Relaxed structures from a DFT study of Cu on Si's site at the Si core of the basal 30° Shockley partial in SiC (P63mc)

They can include metastable forms and reference structures, such as a clean host or a free molecule. Learned potentials proposed many of the starting structures, and made any amorphous part.

The defect in the dipole's cell (C448CuSi447, net moment 1 μB), relaxed in r2SCAN:
896
Lattice="19.1785 -20.1684 -0.681 18.2296 20.1684 0.7312 0 0 12.3107" pbc="T T T"
C 20.708 -0.311 0.028
C 25.902 -0.281 0.038
Si 11.868 0.265 0.049
Si 17.144 0.311 0.04
Si 20.817 -2.2 0.144
C 15.394 -0.33 0.093
C 17.275 -17.957 0.182
Si 20.837 -17.332 0.188
C 20.889 -15.442 0.243
C 20.896 -5.353 0.248
Si 19.105 -4.729 0.234
C 19.051 -2.834 0.166
C 24.432 -2.802 0.202
Si 15.49 -2.219 0.198
Si 26.22 -2.121 0.234
C 15.556 -15.433 0.277
Si 19.116 -14.808 0.253
C 19.142 -12.913 0.286
C 24.502 -12.926 0.312
Si 15.587 -12.288 0.321
Si 20.927 -12.289 0.289
C 15.593 -10.403 0.323
C 20.933 -10.398 0.302
Si 17.37 -9.772 0.301
Si 22.714 -9.762 0.324
C 17.362 -7.879 0.286
C 22.706 -7.861 0.32
Si 15.582 -7.261 0.3
Si 20.918 -7.244 0.286
C 15.562 -5.376 0.275
Si 13.781 -4.757 0.313
Si 24.472 -4.695 0.285
C 13.741 -2.863 0.279
Si 10.249 -2.319 0.338
C 13.808 -12.903 0.361
C 10.258 -10.394 0.427
C 26.288 -10.403 0.384
Si 12.037 -9.776 0.375
Si 28.071 -9.767 0.449
C 12.033 -7.894 0.357
Si 10.253 -7.287 0.418
Si 26.284 -7.211 0.392
C 10.249 -5.415 0.422
C 26.279 -5.301 0.361
C 28.066 -7.855 0.474
Si 8.479 -4.786 0.495
Si 29.89 -4.696 0.535
C 8.486 -2.908 0.535
C 31.67 -5.347 0.589
C 29.932 -2.799 0.592
Si 4.998 -2.222 0.648
Si 8.667 0.247 0.591
C 3.22 -2.845 0.661
Si 31.747 -2.183 0.677
C 5.075 -0.328 0.746
C 31.881 -0.291 0.829
Si 3.326 0.312 0.772
Si 35.425 0.321 0.827
Si 30.133 0.362 0.825
C 3.427 2.202 0.869
Si 7.051 2.787 0.936
Si 33.746 2.846 0.948
C 8.848 2.114 0.989
C 30.225 2.247 1.011
C 7.091 4.685 0.994
Si 5.304 5.338 0.961
Si 7.112 7.861 1.039
Si 28.5 2.945 1.119
Si 10.698 5.297 1.122
Si 32.022 5.376 1.061
C 10.69 7.212 1.123
C 28.491 4.811 1.169
Si 26.712 5.412 1.244
C 26.71 7.292 1.236
Si 12.472 7.854 1.206
Si 28.489 7.901 1.173
C 12.464 9.755 1.214
Si 24.927 10.397 1.229
C 24.929 12.279 1.224
Si 12.471 12.926 1.243
C 24.979 2.26 1.337
C 12.498 4.684 1.26
C 23.178 4.756 1.332
Si 16.077 5.35 1.331
C 16.052 7.247 1.285
C 21.383 7.266 1.314
Si 17.828 7.877 1.307
Si 23.154 7.895 1.288
C 17.818 9.766 1.293
C 23.15 9.775 1.268
Si 14.248 10.391 1.26
Si 19.596 10.399 1.293
C 14.252 12.293 1.278
C 19.603 12.293 1.299
Si 17.827 12.916 1.306
Si 23.159 12.907 1.27
C 17.852 14.805 1.335
C 23.174 14.79 1.299
Si 16.08 15.439 1.332
Si 21.41 15.43 1.334
C 14.341 2.19 1.428
C 19.704 2.216 1.44
Si 12.524 2.786 1.357
Si 17.916 2.837 1.435
Si 23.211 2.871 1.387
C 17.865 4.727 1.364
Si 21.401 5.375 1.35
C 16.132 17.335 1.39
Si 17.923 17.964 1.41
Si 19.803 0.32 1.55
Si 25.033 0.369 1.487
C 18.006 19.859 1.488
C 18.057 -0.322 1.585
C 23.317 -0.297 1.576
Si 14.452 0.298 1.606
C 19.934 -17.959 1.713
Si 18.171 -17.328 1.729
C 16.392 -2.847 1.737
C 21.725 -2.824 1.708
Si 18.148 -2.211 1.693
Si 23.495 -2.182 1.705
C 12.662 -0.352 1.698
C 18.218 -15.438 1.786
Si 16.45 -14.804 1.816
Si 21.794 -14.814 1.792
C 16.473 -12.912 1.85
C 21.82 -12.916 1.825
Si 18.254 -12.289 1.831
Si 23.607 -12.293 1.849
C 18.261 -10.401 1.839
Si 20.039 -9.767 1.838
C 14.694 -7.881 1.848
C 20.031 -7.872 1.827
Si 18.248 -7.253 1.818
C 18.225 -5.365 1.784
C 23.579 -5.336 1.826
Si 16.44 -4.74 1.796
Si 21.78 -4.719 1.782
C 27.191 -2.736 1.837
Si 12.828 -2.235 1.81
Si 12.926 -12.276 1.911
C 12.928 -10.399 1.905
C 23.61 -10.396 1.869
Si 14.703 -9.772 1.866
Si 25.394 -9.76 1.913
C 25.387 -7.848 1.921
Si 12.913 -7.267 1.884
Si 23.597 -7.231 1.864
C 12.894 -5.38 1.869
Si 11.113 -4.759 1.944
Si 27.183 -4.663 1.909
Si 9.364 -9.777 1.975
C 9.362 -7.901 1.962
Si 7.589 -7.278 2.022
Si 28.964 -7.224 2.03
C 7.598 -5.402 2.045
C 28.971 -5.318 2.045
C 11.067 -2.833 1.952
Si 5.838 -4.751 2.104
Si 32.579 -4.719 2.15
Si 7.665 -2.26 2.116
Si 29.022 -2.169 2.113
C 5.876 -2.857 2.161
C 32.63 -2.823 2.213
Si 2.348 -2.209 2.211
C 7.828 -0.368 2.194
Si 34.43 -2.2 2.255
C 2.422 -0.314 2.288
Si 0.669 0.319 2.308
Si 6.027 0.287 2.275
C 29.179 -0.272 2.354
C 34.522 -0.305 2.355
Si 32.763 0.333 2.378
C 6.127 2.174 2.442
Si 4.346 2.82 2.425
Si 27.564 0.533 2.51
C 32.852 2.222 2.484
Si 31.103 2.865 2.546
C 4.396 4.713 2.484
Si 9.781 2.727 2.62
C 9.792 4.646 2.625
C 31.13 4.752 2.607
Si 8.002 5.31 2.558
C 8.008 7.222 2.583
C 27.594 2.334 2.685
Si 29.374 5.414 2.69
C 29.378 7.291 2.703
Si 9.793 7.85 2.652
C 9.787 9.756 2.678
Si 11.569 10.394 2.744
Si 25.825 2.923 2.837
C 25.825 4.79 2.807
Si 13.395 5.33 2.801
C 13.375 7.232 2.761
C 24.043 7.281 2.826
Si 15.154 7.867 2.812
Si 20.493 7.885 2.85
Si 25.818 7.901 2.78
C 15.143 9.76 2.806
C 20.486 9.771 2.831
C 25.816 9.775 2.76
Si 16.925 10.395 2.829
Si 22.262 10.402 2.811
C 11.568 12.302 2.768
C 16.931 12.292 2.84
C 22.267 12.29 2.811
Si 15.151 12.917 2.827
Si 20.495 12.915 2.838
C 11.607 2.135 2.899
C 22.347 2.232 2.949
C 15.191 4.714 2.871
C 20.525 4.737 2.902
Si 18.744 5.362 2.896
Si 24.05 5.398 2.853
C 18.72 7.256 2.853
C 15.176 14.809 2.855
C 20.516 14.801 2.867
Si 18.749 15.436 2.883
C 18.796 17.33 2.938
C 17.037 2.206 2.984
Si 15.239 2.824 2.956
Si 20.571 2.849 2.966
C 15.403 -0.335 3.138
C 20.685 -0.312 3.115
C 26.026 -0.262 3.057
Si 17.148 0.31 3.098
Si 22.425 0.337 3.079
C 19.046 -2.835 3.247
Si 20.809 -2.2 3.226
C 17.274 -17.955 3.258
Si 20.839 -17.332 3.264
C 20.891 -15.442 3.321
Si 19.117 -14.808 3.33
C 15.563 -5.376 3.349
C 20.894 -5.354 3.327
Si 19.102 -4.73 3.313
C 13.742 -2.868 3.335
C 24.438 -2.793 3.279
Si 15.491 -2.223 3.263
Si 26.224 -2.145 3.308
Si 11.792 0.254 3.298
C 15.557 -15.432 3.354
C 13.809 -12.903 3.438
C 19.143 -12.912 3.364
C 24.5 -12.923 3.39
Si 15.587 -12.287 3.397
Si 20.927 -12.289 3.366
C 15.593 -10.403 3.398
C 20.933 -10.398 3.38
Si 17.37 -9.772 3.378
Si 22.714 -9.764 3.402
C 12.033 -7.894 3.434
C 17.362 -7.879 3.362
C 22.705 -7.863 3.398
Si 15.583 -7.262 3.377
Si 20.918 -7.245 3.365
C 26.278 -5.304 3.441
Si 13.782 -4.759 3.386
Si 24.473 -4.696 3.364
C 10.257 -10.392 3.505
C 26.288 -10.403 3.462
Si 12.037 -9.775 3.451
Si 28.071 -9.768 3.527
Si 10.253 -7.288 3.486
Si 26.283 -7.214 3.471
C 10.248 -5.417 3.493
C 28.066 -7.855 3.552
Si 8.476 -4.792 3.584
Si 29.887 -4.694 3.614
C 8.474 -2.918 3.645
Si 10.229 -2.317 3.599
C 31.667 -5.345 3.666
C 3.221 -2.845 3.733
C 29.922 -2.787 3.67
Si 5 -2.222 3.717
Si 31.739 -2.187 3.753
C 5.085 -0.327 3.789
Si 3.332 0.312 3.829
Si 8.595 0.262 3.841
C 31.83 -0.289 3.895
Si 35.425 0.323 3.901
C 3.43 2.202 3.943
Si 30.078 0.37 3.967
Si 7.037 2.803 4.021
Si 33.745 2.849 4.024
Si 5.301 5.343 4.04
C 8.813 2.138 4.085
C 30.198 2.247 4.086
C 7.083 4.695 4.073
Si 32.023 5.377 4.138
Si 7.112 7.861 4.117
C 10.219 -0.507 4.161
Si 28.469 2.922 4.225
C 28.48 4.792 4.237
Si 10.7 5.297 4.197
C 10.691 7.212 4.199
Si 28.487 7.905 4.25
C 12.503 4.688 4.331
Si 26.709 5.414 4.325
C 26.71 7.292 4.313
Si 12.473 7.853 4.283
C 12.464 9.754 4.292
C 23.15 9.776 4.345
Si 14.248 10.392 4.338
Si 24.927 10.398 4.306
C 24.929 12.28 4.3
Si 12.47 12.926 4.321
Si 23.159 12.908 4.345
C 24.989 2.261 4.41
Si 12.537 2.796 4.428
C 17.863 4.725 4.443
C 23.18 4.755 4.409
Si 16.075 5.349 4.41
Si 21.402 5.374 4.428
C 16.051 7.246 4.363
C 21.383 7.266 4.391
Si 17.827 7.877 4.385
Si 23.154 7.897 4.366
C 17.817 9.766 4.371
Si 19.596 10.399 4.371
C 14.251 12.293 4.356
C 19.603 12.292 4.377
Si 17.827 12.915 4.384
C 17.852 14.805 4.413
C 23.174 14.791 4.372
Si 16.08 15.439 4.409
Si 21.41 15.431 4.409
C 14.357 2.191 4.5
C 19.7 2.216 4.522
Si 17.913 2.836 4.515
Si 23.214 2.868 4.464
C 16.133 17.334 4.466
Si 17.923 17.964 4.487
C 23.348 -0.291 4.617
Si 19.79 0.32 4.633
Si 25.085 0.372 4.552
C 18.005 19.859 4.565
C 18.036 -0.321 4.668
Si 14.537 0.297 4.669
C 19.938 -17.959 4.789
Si 18.173 -17.328 4.805
C 16.381 -2.843 4.816
C 21.728 -2.822 4.782
Si 18.14 -2.21 4.773
Si 23.498 -2.178 4.78
C 12.848 -0.367 4.755
C 18.219 -15.438 4.863
Si 16.451 -14.803 4.893
Si 21.791 -14.811 4.871
C 16.473 -12.91 4.927
C 21.818 -12.913 4.903
Si 18.254 -12.289 4.908
Si 23.607 -12.294 4.927
C 18.26 -10.401 4.916
C 23.61 -10.396 4.947
Si 14.708 -9.777 4.943
Si 20.039 -9.768 4.916
C 14.705 -7.894 4.925
C 20.029 -7.872 4.905
Si 18.246 -7.253 4.897
Si 23.597 -7.232 4.941
C 12.927 -5.42 4.946
C 18.221 -5.364 4.863
C 23.579 -5.337 4.902
Si 16.435 -4.738 4.875
Si 21.781 -4.718 4.859
C 27.19 -2.735 4.912
Si 12.873 -2.262 4.884
Si 12.925 -12.275 4.986
C 12.928 -10.398 4.982
Si 25.394 -9.76 4.992
C 9.365 -7.893 5.041
C 25.387 -7.849 5
Si 12.93 -7.287 4.961
Si 11.154 -4.839 5.019
Si 27.185 -4.663 4.988
C 11.167 -3.009 5.021
Si 9.366 -9.773 5.053
Si 7.588 -7.279 5.101
Si 28.965 -7.224 5.108
C 7.59 -5.407 5.125
C 28.972 -5.318 5.122
Si 5.829 -4.757 5.182
Si 32.58 -4.72 5.226
C 5.844 -2.871 5.241
Si 7.602 -2.252 5.198
Si 29.017 -2.148 5.21
C 32.632 -2.823 5.284
Si 2.356 -2.209 5.288
Si 34.432 -2.2 5.328
C 7.615 -0.358 5.295
C 2.442 -0.314 5.363
C 34.52 -0.304 5.418
Si 0.68 0.318 5.383
Si 5.93 0.303 5.366
Si 32.764 0.334 5.443
C 29.148 -0.256 5.48
C 6.102 2.188 5.522
Si 4.335 2.832 5.505
C 32.847 2.223 5.553
Si 31.097 2.867 5.625
C 4.39 4.721 5.562
Si 8.003 5.31 5.635
Si 9.8 2.74 5.687
C 9.797 4.653 5.702
C 31.128 4.753 5.68
C 8.009 7.222 5.662
Si 9.793 7.849 5.73
C 27.586 2.369 5.776
Si 29.371 5.415 5.759
C 13.374 7.229 5.839
C 29.377 7.292 5.774
C 9.787 9.755 5.756
C 25.817 9.777 5.837
Si 11.569 10.394 5.821
C 11.569 12.302 5.846
C 10.245 -0.516 5.901
Si 25.833 2.929 5.916
C 25.821 4.797 5.886
Si 13.393 5.326 5.882
Si 24.05 5.401 5.932
C 18.721 7.255 5.931
C 24.042 7.284 5.903
Si 15.153 7.866 5.89
Si 20.494 7.885 5.928
Si 25.818 7.903 5.858
C 15.143 9.76 5.884
C 20.486 9.771 5.909
Si 16.925 10.395 5.907
Si 22.263 10.402 5.889
C 16.931 12.292 5.918
C 22.269 12.291 5.889
Si 15.152 12.916 5.904
Si 20.496 12.915 5.916
C 15.177 14.809 5.932
C 20.518 14.802 5.945
C 11.638 2.154 5.958
C 22.358 2.23 6.027
Si 15.235 2.823 6.037
Si 20.576 2.847 6.044
C 15.189 4.713 5.952
C 20.528 4.736 5.98
Si 18.746 5.361 5.974
Si 18.75 15.436 5.96
C 18.8 17.331 6.015
C 25.941 -0.287 6.083
Si 22.452 0.335 6.144
C 17.034 2.206 6.067
C 20.704 -0.312 6.185
Si 11.868 0.265 6.205
Si 17.144 0.311 6.198
Si 27.584 0.552 6.152
C 17.274 -17.955 6.331
Si 20.837 -17.332 6.343
C 19.05 -2.834 6.322
Si 20.815 -2.2 6.302
C 15.394 -0.33 6.25
C 15.556 -15.431 6.428
C 20.889 -15.442 6.399
Si 19.116 -14.808 6.408
C 19.142 -12.913 6.442
Si 20.927 -12.289 6.444
C 17.362 -7.879 6.442
Si 20.918 -7.244 6.443
C 15.562 -5.376 6.43
C 20.895 -5.354 6.405
Si 19.104 -4.729 6.39
Si 24.471 -4.698 6.442
C 13.741 -2.863 6.434
C 24.428 -2.802 6.355
Si 15.49 -2.219 6.354
Si 26.205 -2.142 6.373
C 13.808 -12.902 6.514
C 24.502 -12.926 6.468
Si 15.587 -12.287 6.475
C 15.593 -10.403 6.479
C 20.933 -10.398 6.458
C 26.288 -10.403 6.54
Si 12.037 -9.776 6.53
Si 17.37 -9.771 6.457
Si 22.714 -9.763 6.48
C 12.033 -7.894 6.512
C 22.706 -7.861 6.476
Si 15.582 -7.261 6.456
Si 26.284 -7.212 6.549
C 26.279 -5.3 6.519
Si 13.781 -4.757 6.469
Si 10.249 -2.319 6.493
C 10.258 -10.393 6.582
Si 28.071 -9.767 6.604
C 28.066 -7.855 6.629
Si 10.253 -7.287 6.573
C 10.249 -5.415 6.577
C 31.672 -5.348 6.743
Si 8.479 -4.786 6.651
Si 29.894 -4.697 6.691
C 8.486 -2.908 6.69
C 29.939 -2.798 6.741
Si 8.667 0.247 6.747
C 3.22 -2.845 6.816
Si 4.998 -2.222 6.803
Si 31.755 -2.189 6.828
C 5.075 -0.328 6.901
Si 3.326 0.312 6.927
C 31.884 -0.294 6.965
Si 30.148 0.349 7.037
Si 35.427 0.323 6.972
C 3.427 2.203 7.024
C 8.848 2.114 7.144
Si 7.051 2.787 7.091
Si 33.745 2.849 7.099
C 7.091 4.685 7.149
Si 5.304 5.338 7.117
C 30.207 2.246 7.162
Si 32.021 5.378 7.215
Si 7.112 7.861 7.195
Si 28.483 2.97 7.297
C 28.492 4.825 7.315
Si 10.698 5.297 7.278
C 10.69 7.212 7.279
Si 28.489 7.902 7.327
C 12.498 4.684 7.416
Si 26.711 5.418 7.403
C 16.053 7.246 7.441
C 26.709 7.295 7.391
Si 12.473 7.854 7.361
Si 23.154 7.896 7.445
C 12.464 9.755 7.37
C 17.818 9.766 7.448
C 23.15 9.775 7.424
Si 14.248 10.391 7.416
Si 19.597 10.399 7.449
Si 24.927 10.397 7.385
C 14.253 12.292 7.434
C 24.929 12.279 7.379
Si 12.472 12.925 7.399
Si 23.159 12.907 7.425
C 25.001 2.251 7.49
Si 12.524 2.786 7.512
Si 23.225 2.864 7.545
C 17.866 4.726 7.52
C 23.183 4.752 7.488
Si 16.077 5.35 7.487
Si 21.405 5.372 7.507
C 21.384 7.264 7.469
Si 17.828 7.876 7.462
C 19.603 12.292 7.454
Si 17.827 12.916 7.461
C 17.852 14.805 7.489
C 23.174 14.791 7.455
Si 16.081 15.439 7.486
Si 21.41 15.431 7.489
C 16.133 17.335 7.541
Si 25.078 0.353 7.636
C 14.34 2.19 7.583
C 19.706 2.216 7.598
Si 17.918 2.837 7.592
Si 17.923 17.964 7.562
C 18.007 19.86 7.636
C 18.06 -0.321 7.743
C 23.347 -0.297 7.71
Si 19.809 0.321 7.709
Si 14.451 0.298 7.762
C 19.933 -17.959 7.867
Si 18.169 -17.328 7.882
C 18.217 -15.439 7.94
Si 21.794 -14.815 7.948
C 18.225 -5.365 7.941
Si 21.781 -4.718 7.938
C 16.393 -2.846 7.893
C 21.729 -2.822 7.862
Si 18.15 -2.21 7.85
Si 23.501 -2.183 7.863
C 12.662 -0.352 7.853
Si 16.449 -14.804 7.97
C 16.472 -12.912 8.005
C 21.82 -12.916 7.981
Si 18.253 -12.289 7.986
Si 23.607 -12.293 8.004
C 18.261 -10.401 7.994
C 23.61 -10.396 8.024
Si 14.703 -9.771 8.021
Si 20.039 -9.767 7.994
C 14.695 -7.881 8.003
C 20.03 -7.872 7.983
Si 12.913 -7.267 8.039
Si 18.248 -7.253 7.974
Si 23.597 -7.23 8.02
C 12.894 -5.381 8.024
C 23.581 -5.334 7.982
Si 16.441 -4.739 7.952
C 27.208 -2.718 7.983
Si 12.828 -2.235 7.966
Si 12.926 -12.275 8.065
C 12.929 -10.398 8.06
Si 9.365 -9.778 8.131
Si 25.394 -9.759 8.07
C 9.362 -7.901 8.118
C 25.388 -7.847 8.078
Si 11.113 -4.759 8.1
Si 27.191 -4.653 8.064
C 11.067 -2.833 8.107
Si 7.589 -7.278 8.178
Si 28.965 -7.223 8.185
C 7.598 -5.402 8.2
C 28.975 -5.318 8.199
Si 5.838 -4.751 8.259
Si 32.582 -4.721 8.305
C 5.876 -2.857 8.316
Si 7.665 -2.26 8.272
Si 29.06 -2.158 8.287
C 7.827 -0.368 8.35
C 32.637 -2.825 8.364
Si 2.348 -2.209 8.366
Si 34.436 -2.199 8.407
C 2.421 -0.314 8.442
Si 6.026 0.287 8.43
C 34.541 -0.305 8.496
Si 0.668 0.319 8.461
Si 32.79 0.333 8.524
Si 27.653 0.546 8.528
C 29.298 -0.292 8.577
C 6.126 2.174 8.597
C 32.857 2.224 8.629
Si 4.345 2.82 8.581
C 4.396 4.713 8.639
Si 31.105 2.868 8.703
Si 8.002 5.31 8.713
C 8.008 7.222 8.739
Si 9.781 2.727 8.775
C 9.792 4.646 8.78
C 31.132 4.755 8.757
Si 29.375 5.417 8.846
Si 9.793 7.85 8.807
C 9.787 9.756 8.833
C 27.63 2.367 8.861
C 13.375 7.231 8.916
C 29.379 7.295 8.857
Si 25.819 7.9 8.937
C 25.816 9.774 8.916
Si 11.569 10.394 8.899
C 11.569 12.302 8.923
Si 25.86 2.914 8.999
C 15.191 4.714 9.027
C 25.831 4.787 8.962
Si 13.396 5.33 8.957
Si 24.057 5.394 9.01
C 18.721 7.255 9.009
C 24.044 7.28 8.981
Si 15.154 7.867 8.967
Si 20.494 7.884 9.006
C 15.144 9.76 8.961
C 20.486 9.77 8.987
Si 16.925 10.395 8.984
Si 22.262 10.401 8.967
C 16.932 12.292 8.995
C 22.267 12.29 8.967
Si 15.153 12.916 8.982
Si 20.495 12.915 8.994
C 15.179 14.808 9.01
C 20.516 14.801 9.022
Si 18.748 15.436 9.038
C 11.607 2.135 9.054
C 17.037 2.206 9.14
C 22.36 2.229 9.105
Si 15.239 2.824 9.111
Si 20.579 2.847 9.122
C 20.528 4.735 9.058
Si 18.746 5.361 9.052
C 18.794 17.33 9.093
C 26.072 -0.243 9.193
Si 22.458 0.335 9.233
C 15.404 -0.334 9.293
C 20.707 -0.311 9.269
Si 17.15 0.311 9.254
C 17.275 -17.957 9.412
Si 20.838 -17.333 9.419
C 19.051 -2.833 9.403
C 24.451 -2.785 9.431
Si 15.491 -2.223 9.419
Si 20.817 -2.199 9.382
C 15.556 -15.433 9.508
C 20.889 -15.442 9.476
Si 19.115 -14.809 9.485
C 19.142 -12.913 9.519
C 24.5 -12.923 9.545
Si 20.927 -12.29 9.521
C 20.933 -10.398 9.535
Si 17.37 -9.772 9.534
C 17.362 -7.879 9.518
Si 15.583 -7.261 9.533
Si 20.918 -7.244 9.521
C 15.563 -5.376 9.505
C 20.896 -5.353 9.483
Si 13.783 -4.759 9.542
Si 19.104 -4.728 9.469
Si 24.48 -4.688 9.518
C 13.742 -2.868 9.491
Si 26.242 -2.116 9.458
Si 11.792 0.254 9.453
C 13.808 -12.902 9.593
Si 15.587 -12.287 9.552
C 15.593 -10.403 9.553
C 26.288 -10.403 9.617
Si 12.037 -9.776 9.606
Si 22.714 -9.763 9.557
C 12.033 -7.894 9.589
C 22.705 -7.863 9.554
Si 10.253 -7.289 9.641
Si 26.286 -7.208 9.626
C 10.248 -5.418 9.648
C 26.284 -5.295 9.595
C 10.257 -10.393 9.661
Si 28.071 -9.767 9.682
C 28.067 -7.854 9.706
Si 8.476 -4.792 9.74
C 31.674 -5.35 9.822
Si 29.895 -4.699 9.772
C 8.474 -2.918 9.801
C 29.944 -2.81 9.826
Si 10.229 -2.317 9.754
C 3.22 -2.844 9.888
Si 5 -2.222 9.872
Si 31.758 -2.182 9.909
C 5.083 -0.327 9.944
C 31.917 -0.292 10.04
Si 3.33 0.312 9.984
Si 8.594 0.262 9.996
Si 35.428 0.321 10.057
Si 30.172 0.351 10.112
C 3.429 2.202 10.098
C 8.813 2.138 10.241
C 30.233 2.246 10.239
Si 7.037 2.803 10.176
Si 33.746 2.846 10.178
C 7.083 4.695 10.229
Si 5.301 5.343 10.195
C 10.218 -0.508 10.316
Si 32.022 5.377 10.293
Si 7.112 7.861 10.272
Si 28.496 2.913 10.388
C 28.494 4.801 10.394
Si 10.7 5.297 10.352
C 10.691 7.212 10.355
Si 12.473 7.853 10.438
Si 28.488 7.902 10.407
C 12.465 9.754 10.448
C 12.503 4.689 10.487
Si 26.718 5.407 10.482
C 16.052 7.245 10.518
C 21.385 7.264 10.547
C 26.711 7.29 10.469
Si 17.828 7.876 10.54
Si 23.155 7.895 10.522
C 17.818 9.765 10.526
C 23.15 9.775 10.501
Si 14.249 10.391 10.493
Si 19.596 10.399 10.527
Si 24.927 10.398 10.462
C 14.253 12.291 10.511
C 19.603 12.292 10.532
C 24.929 12.28 10.456
Si 12.473 12.924 10.477
Si 17.827 12.916 10.539
Si 23.159 12.908 10.501
C 23.174 14.791 10.527
C 25.005 2.262 10.567
Si 12.537 2.796 10.584
Si 23.23 2.864 10.621
C 17.864 4.725 10.598
C 23.183 4.752 10.565
Si 16.076 5.349 10.565
Si 21.406 5.372 10.583
C 17.852 14.805 10.568
Si 16.08 15.439 10.565
Si 21.41 15.431 10.565
C 16.132 17.335 10.622
Si 17.923 17.964 10.642
Si 25.151 0.38 10.73
C 14.357 2.191 10.655
C 19.703 2.215 10.674
Si 17.915 2.835 10.669
C 18.007 19.859 10.721
C 18.042 -0.32 10.821
C 23.384 -0.287 10.779
Si 14.537 0.297 10.824
Si 19.799 0.32 10.785
C 19.936 -17.96 10.945
C 21.737 -2.818 10.937
Si 18.143 -2.209 10.927
Si 23.513 -2.173 10.937
C 12.847 -0.367 10.909
Si 18.171 -17.33 10.962
C 18.218 -15.439 11.019
Si 16.449 -14.805 11.049
Si 21.791 -14.811 11.026
C 18.222 -5.364 11.018
Si 16.436 -4.738 11.03
Si 21.785 -4.715 11.014
C 16.382 -2.843 10.971
Si 12.873 -2.262 11.039
C 16.472 -12.911 11.083
C 21.818 -12.913 11.059
Si 12.925 -12.277 11.144
Si 18.253 -12.289 11.064
Si 23.607 -12.293 11.083
C 12.929 -10.398 11.138
C 18.26 -10.401 11.072
C 23.611 -10.396 11.102
Si 14.708 -9.778 11.099
Si 20.039 -9.768 11.071
Si 25.394 -9.759 11.146
C 14.705 -7.894 11.081
C 20.029 -7.872 11.06
Si 12.93 -7.287 11.117
Si 18.246 -7.252 11.052
Si 23.598 -7.23 11.095
C 12.927 -5.42 11.101
C 23.583 -5.335 11.055
Si 27.189 -4.646 11.144
C 27.2 -2.715 11.07
Si 9.366 -9.774 11.209
C 9.365 -7.893 11.196
C 25.388 -7.847 11.153
Si 11.154 -4.839 11.174
C 11.167 -3.01 11.177
Si 7.588 -7.28 11.257
Si 28.964 -7.222 11.263
C 7.59 -5.407 11.28
C 28.972 -5.319 11.278
Si 5.828 -4.757 11.337
Si 29.045 -2.121 11.349
Si 32.581 -4.72 11.384
C 5.843 -2.871 11.396
C 32.634 -2.824 11.447
Si 7.602 -2.252 11.353
Si 2.355 -2.209 11.444
C 7.615 -0.358 11.45
Si 34.433 -2.2 11.488
C 2.44 -0.314 11.52
Si 0.677 0.317 11.541
Si 5.929 0.303 11.521
C 29.343 -0.285 11.587
C 34.535 -0.306 11.585
Si 32.781 0.329 11.608
C 6.102 2.188 11.678
C 32.859 2.221 11.714
Si 4.335 2.832 11.661
C 4.389 4.721 11.717
Si 9.8 2.74 11.843
Si 31.11 2.867 11.776
C 31.133 4.754 11.838
Si 8.003 5.311 11.79
C 8.009 7.222 11.817
C 27.619 2.408 11.937
C 9.798 4.653 11.857
Si 29.373 5.412 11.917
C 29.378 7.291 11.935
Si 9.793 7.849 11.885
C 9.787 9.756 11.911
C 25.824 4.79 12.042
Si 13.393 5.326 12.037
C 13.374 7.229 11.995
Si 15.153 7.866 12.045
Si 25.819 7.9 12.013
C 15.143 9.759 12.039
C 25.817 9.776 11.993
Si 11.569 10.394 11.977
Si 22.263 10.402 12.044
C 11.569 12.302 12.001
C 22.269 12.291 12.044
C 10.244 -0.516 12.056
Cu 27.633 0.431 12.073
C 11.638 2.154 12.114
Si 25.859 2.906 12.075
C 15.189 4.713 12.107
C 20.527 4.736 12.134
Si 18.746 5.361 12.128
Si 24.054 5.396 12.086
C 18.721 7.255 12.086
C 24.043 7.282 12.059
Si 20.494 7.885 12.082
C 20.486 9.771 12.064
Si 16.925 10.395 12.062
C 16.931 12.292 12.073
Si 15.152 12.917 12.06
Si 20.496 12.915 12.071
C 15.178 14.809 12.089
C 20.518 14.802 12.1
Si 18.75 15.437 12.116
C 17.034 2.206 12.221
C 22.357 2.229 12.178
Si 15.235 2.823 12.191
Si 20.577 2.847 12.197
C 18.798 17.331 12.172
Si 22.459 0.335 12.298
